Relaxed surfaces of Na2ZnSiO4 (Pc)

Miller indices refer to the conventional cell with roughly a = 5.3 Å, b = 5.5 Å, c = 8.8 Å, beta = 126.9°. A slab's termination, or an adsorbate's site, needn't be the most stable one. Unless it was free, the lattice is the bulk crystal's, which may come from another functional.

A (010) slab with H2O added as an adsorbate (2 H, 16 Na, 33 O, 8 Si and 8 Zn atoms), relaxed in r2SCAN with the first 18 atoms held:
67
Lattice="5.2101 6.9945 0 -5.2584 6.9945 0 0 0 23.9897" pbc="T T F"
Na -0.131 6.963 6.107
Na 5.102 6.962 6.106
O -3.13 6.632 6.231
O 2.106 6.633 6.231
O 1.862 3.896 6.604
O 1.838 10.891 6.61
Zn 0.025 3.648 6.867
Zn 0 10.641 6.867
O -1.061 5.142 7.001
Na -2.797 8.698 7.023
Na 2.439 8.699 7.022
O -1.087 12.134 7.003
Si -2.705 5.337 7.067
Si 2.527 5.337 7.065
O -0.433 1.885 7.437
O -0.457 8.879 7.439
O -3.105 5.496 8.673
O 2.122 5.493 8.669
Si -0.066 8.754 9.049
Si -0.062 1.769 9.055
Na -0.163 5.397 9.143
O -3.708 8.588 9.217
O 1.545 8.58 9.204
Na -0.193 12.398 9.153
Na 2.516 3.542 9.634
O -0.82 7.476 9.704
O 4.403 7.477 9.702
Na 2.439 10.555 9.672
O -0.505 3.176 9.782
Zn -2.725 7.022 9.786
Zn 2.504 7.01 9.781
O -0.477 10.173 9.769
Zn -0.105 3.547 11.696
O 1.797 3.978 11.721
O -3.096 6.678 11.712
O 2.111 6.675 11.698
Zn -0.118 10.496 11.694
Na -0.163 7.06 11.847
Na 5.105 7.052 11.81
O 1.785 10.971 11.826
O -1.095 12.084 12.194
O -1.069 5.087 12.348
Na 2.493 8.883 12.314
Si 2.551 5.248 12.385
Na -2.867 8.918 12.389
Si -2.684 5.275 12.465
O -0.426 2.003 12.815
O -0.581 9.01 12.826
O 2.2 5.318 14.003
O -3.109 5.434 14.062
Si -0.123 1.812 14.429
O 1.528 8.545 14.386
Si -0.101 8.819 14.402
Na -0.214 12.187 14.381
Na -0.136 5.219 14.574
Zn 2.619 7.073 14.599
O -3.739 8.714 14.609
Zn -2.667 7.187 14.662
O 4.462 7.34 14.83
O -0.826 7.43 14.908
O -0.724 3.048 15.272
O -0.365 10.146 15.261
Na 2.232 10.449 15.338
Na -2.601 10.499 15.516
H 0.181 3.659 16.306
O 0.881 4.26 16.769
H 0.623 4.355 17.686

A (010) slab with H2O added as an adsorbate (2 H, 16 Na, 33 O, 8 Si and 8 Zn atoms), relaxed in r2SCAN with the first 18 atoms held:
67
Lattice="5.2101 6.9945 0 -5.2584 6.9945 0 0 0 23.9897" pbc="T T F"
Na -0.131 6.963 6.107
Na 5.102 6.962 6.106
O -3.13 6.632 6.231
O 2.106 6.633 6.231
O 1.862 3.896 6.604
O 1.838 10.891 6.61
Zn 0.025 3.648 6.867
Zn 0 10.641 6.867
O -1.061 5.142 7.001
Na -2.797 8.698 7.023
Na 2.439 8.699 7.022
O -1.087 12.134 7.003
Si -2.705 5.337 7.067
Si 2.527 5.337 7.065
O -0.433 1.885 7.437
O -0.457 8.879 7.439
O -3.105 5.496 8.673
O 2.122 5.493 8.669
Si -0.044 1.759 9.048
Si -0.083 8.764 9.056
Na -0.18 12.392 9.142
Na -0.175 5.402 9.155
O -3.691 8.582 9.204
O 1.529 8.586 9.216
Na 2.488 10.536 9.634
Na 2.467 3.56 9.672
O -0.83 7.479 9.705
O 4.413 7.473 9.7
O -0.457 3.176 9.77
Zn -2.729 7.014 9.785
Zn 2.508 7.018 9.783
O -0.523 10.173 9.782
Zn -0.091 3.501 11.693
O -3.125 6.673 11.7
O 2.141 6.678 11.711
Zn -0.129 10.54 11.699
O 1.773 10.97 11.723
O 1.811 3.977 11.824
Na -0.127 7.054 11.813
Na 5.07 7.058 11.845
O -1.07 5.09 12.19
Na -2.749 8.883 12.324
Si -2.682 5.247 12.386
Na 2.374 8.917 12.39
O -1.092 12.081 12.351
Si 2.551 5.275 12.465
O -0.546 2.016 12.828
O -0.456 8.999 12.82
O -3.029 5.315 14.004
O 2.122 5.433 14.062
Si -0.074 1.824 14.408
Na -0.193 5.191 14.381
O -3.704 8.541 14.402
Si -0.147 8.805 14.432
Zn -2.614 7.067 14.605
O 1.496 8.714 14.607
Na -0.156 12.219 14.583
Zn 2.565 7.186 14.664
O -0.771 7.34 14.835
O 4.405 7.431 14.911
O -0.34 3.152 15.264
Na 2.257 3.456 15.343
O -0.746 10.042 15.278
Na -2.576 3.502 15.52
H 0.153 10.658 16.282
O 0.855 11.267 16.749
H 0.595 11.357 17.666

A (010) slab with H2O added as an adsorbate (2 H, 16 Na, 33 O, 8 Si and 8 Zn atoms), relaxed in r2SCAN with the first 18 atoms held:
67
Lattice="5.2101 6.9945 0 -5.2584 6.9945 0 0 0 23.9897" pbc="T T F"
Na -0.131 6.963 6.107
Na 5.102 6.962 6.106
O -3.13 6.632 6.231
O 2.106 6.633 6.231
O 1.862 3.896 6.604
O 1.838 10.891 6.61
Zn 0.025 3.648 6.867
Zn 0 10.641 6.867
O -1.061 5.142 7.001
Na -2.797 8.698 7.023
Na 2.439 8.699 7.022
O -1.087 12.134 7.003
Si -2.705 5.337 7.067
Si 2.527 5.337 7.065
O -0.433 1.885 7.437
O -0.457 8.879 7.439
O -3.105 5.496 8.673
O 2.122 5.493 8.669
Si -0.057 1.768 9.052
Si -0.068 8.755 9.051
Na -0.168 5.394 9.151
O -3.702 8.597 9.219
O 1.543 8.584 9.195
Na -0.188 12.389 9.153
Na 2.516 3.553 9.654
O -0.822 7.475 9.703
O 4.413 7.47 9.691
Na 2.431 10.554 9.699
O -0.506 3.171 9.784
Zn -2.728 7.025 9.782
Zn 2.51 7.017 9.768
O -0.478 10.164 9.794
Zn -0.089 3.542 11.691
O 1.805 4.002 11.746
O -3.141 6.655 11.694
O 2.143 6.691 11.678
Zn -0.144 10.474 11.733
Na 5.072 7.041 11.805
Na -0.12 7.082 11.823
O 1.769 10.941 11.87
O -1.076 5.103 12.272
O -1.089 12.076 12.256
Si -2.69 5.269 12.446
Si 2.556 5.281 12.412
Na -2.952 8.892 12.377
Na 2.57 8.859 12.377
O -0.343 1.994 12.82
O -0.669 8.98 12.87
O 2.158 5.387 14.007
O -3.033 5.445 14.067
Na -0.156 5.153 14.444
O 1.519 8.648 14.37
Si -0.103 8.894 14.419
Na -0.199 12.262 14.43
Si -0.095 1.836 14.461
O -3.705 8.65 14.637
Zn -2.588 7.18 14.692
Zn 2.533 7.101 14.84
O 4.406 7.409 14.89
O -0.738 7.466 15.047
O -0.592 3.134 15.246
O -0.457 10.199 15.274
Na 2.395 10.478 15.315
Na 2.53 3.545 15.382
H 0.368 6.981 16.061
O 1.211 6.583 16.48
H 1.325 7.026 17.325

A (010) slab with NH3 added as an adsorbate (3 H, 1 N, 16 Na, 32 O, 8 Si and 8 Zn atoms), relaxed in r2SCAN with the first 18 atoms held:
68
Lattice="5.2101 6.9945 0 -5.2584 6.9945 0 0 0 23.9897" pbc="T T F"
Na -0.131 6.963 6.107
Na 5.102 6.962 6.106
O -3.13 6.632 6.231
O 2.106 6.633 6.231
O 1.862 3.896 6.604
O 1.838 10.891 6.61
Zn 0.025 3.648 6.867
Zn 0 10.641 6.867
O -1.061 5.142 7.001
Na -2.797 8.698 7.023
Na 2.439 8.699 7.022
O -1.087 12.134 7.003
Si -2.705 5.337 7.067
Si 2.527 5.337 7.065
O -0.433 1.885 7.437
O -0.457 8.879 7.439
O -3.105 5.496 8.673
O 2.122 5.493 8.669
Si -0.048 1.764 9.051
Si -0.079 8.765 9.053
Na -0.191 12.394 9.15
Na -0.167 5.398 9.156
O -3.695 8.584 9.198
O 1.534 8.601 9.221
Na 2.46 3.558 9.7
O -0.821 7.477 9.698
O 4.406 7.478 9.701
Na 2.485 10.555 9.663
O -0.46 3.171 9.798
Zn -2.724 7.02 9.772
Zn 2.502 7.022 9.773
O -0.522 10.173 9.777
Zn -0.121 3.481 11.739
O 2.07 6.649 11.677
O -3.092 6.682 11.68
Zn -0.113 10.542 11.683
Na -0.18 7.048 11.822
Na 5.123 7.092 11.818
O 1.783 10.993 11.77
O 1.793 3.938 11.868
O -1.107 12.109 12.234
O -1.066 5.08 12.283
Na 2.297 8.877 12.337
Si -2.68 5.284 12.433
Si 2.539 5.27 12.427
Na -2.679 8.841 12.385
O -0.398 9.008 12.819
O -0.633 1.988 12.879
O -3.079 5.393 14.031
O 2.213 5.445 14.05
Si -0.056 1.865 14.427
Na -0.14 5.27 14.43
O -3.697 8.604 14.368
Na -0.209 12.176 14.395
Si -0.112 8.843 14.451
O 1.537 8.66 14.587
Zn 2.654 7.188 14.669
Zn -2.671 7.082 14.932
O -0.797 7.414 14.887
O 4.488 7.452 15.041
Na -2.615 3.495 15.245
O -0.368 3.19 15.279
Na 2.414 3.477 15.259
O -0.597 10.142 15.254
H -4.675 7.051 16.405
N -3.73 6.831 16.757
H -3.768 5.951 17.256
H -3.483 7.544 17.432

A (010) slab (16 Na, 32 O, 8 Si and 8 Zn atoms), relaxed in r2SCAN with the first 18 atoms held:
64
Lattice="5.2101 6.9945 0 -5.2584 6.9945 0 0 0 23.9897" pbc="T T F"
Na -0.131 6.963 6.107
Na 5.102 6.962 6.106
O -3.13 6.632 6.231
O 2.106 6.633 6.231
O 1.862 3.896 6.604
O 1.838 10.891 6.61
Zn 0.025 3.648 6.867
Zn 0 10.641 6.867
O -1.061 5.142 7.001
Na -2.797 8.698 7.023
Na 2.439 8.699 7.022
O -1.087 12.134 7.003
Si -2.705 5.337 7.067
Si 2.527 5.337 7.065
O -0.433 1.885 7.437
O -0.457 8.879 7.439
O -3.105 5.496 8.673
O 2.122 5.493 8.669
Si -0.053 1.765 9.052
Na -0.17 5.4 9.148
Si -0.076 8.759 9.053
Na -0.188 12.395 9.146
O -3.7 8.585 9.213
O 1.536 8.584 9.214
Na 2.488 3.554 9.656
O -0.826 7.477 9.703
O 4.407 7.475 9.7
Na 2.464 10.548 9.655
O -0.48 3.178 9.774
Zn -2.728 7.017 9.786
Zn 2.506 7.014 9.783
O -0.502 10.174 9.773
Zn -0.099 3.517 11.697
O -3.108 6.677 11.709
O 2.126 6.675 11.707
Zn -0.122 10.513 11.696
O 1.803 3.978 11.781
Na -0.141 7.051 11.826
Na 5.093 7.052 11.824
O 1.779 10.974 11.779
O -1.07 5.087 12.268
Na -2.793 8.897 12.335
Na 2.436 8.897 12.334
O -1.094 12.082 12.268
Si -2.682 5.262 12.429
Si 2.553 5.262 12.428
O -0.481 1.998 12.813
O -0.5 8.993 12.811
O -3.063 5.381 14.043
O 2.172 5.383 14.042
Si -0.076 1.839 14.417
Si -0.1 8.834 14.416
Na -0.165 5.2 14.457
O -3.69 8.636 14.48
O 1.544 8.637 14.482
Na -0.191 12.196 14.458
Zn -2.604 7.142 14.615
Zn 2.631 7.144 14.615
O -0.766 7.393 14.874
O 4.468 7.393 14.876
O -0.497 3.135 15.253
O -0.524 10.13 15.251
Na 2.498 3.464 15.374
Na 2.477 10.458 15.374
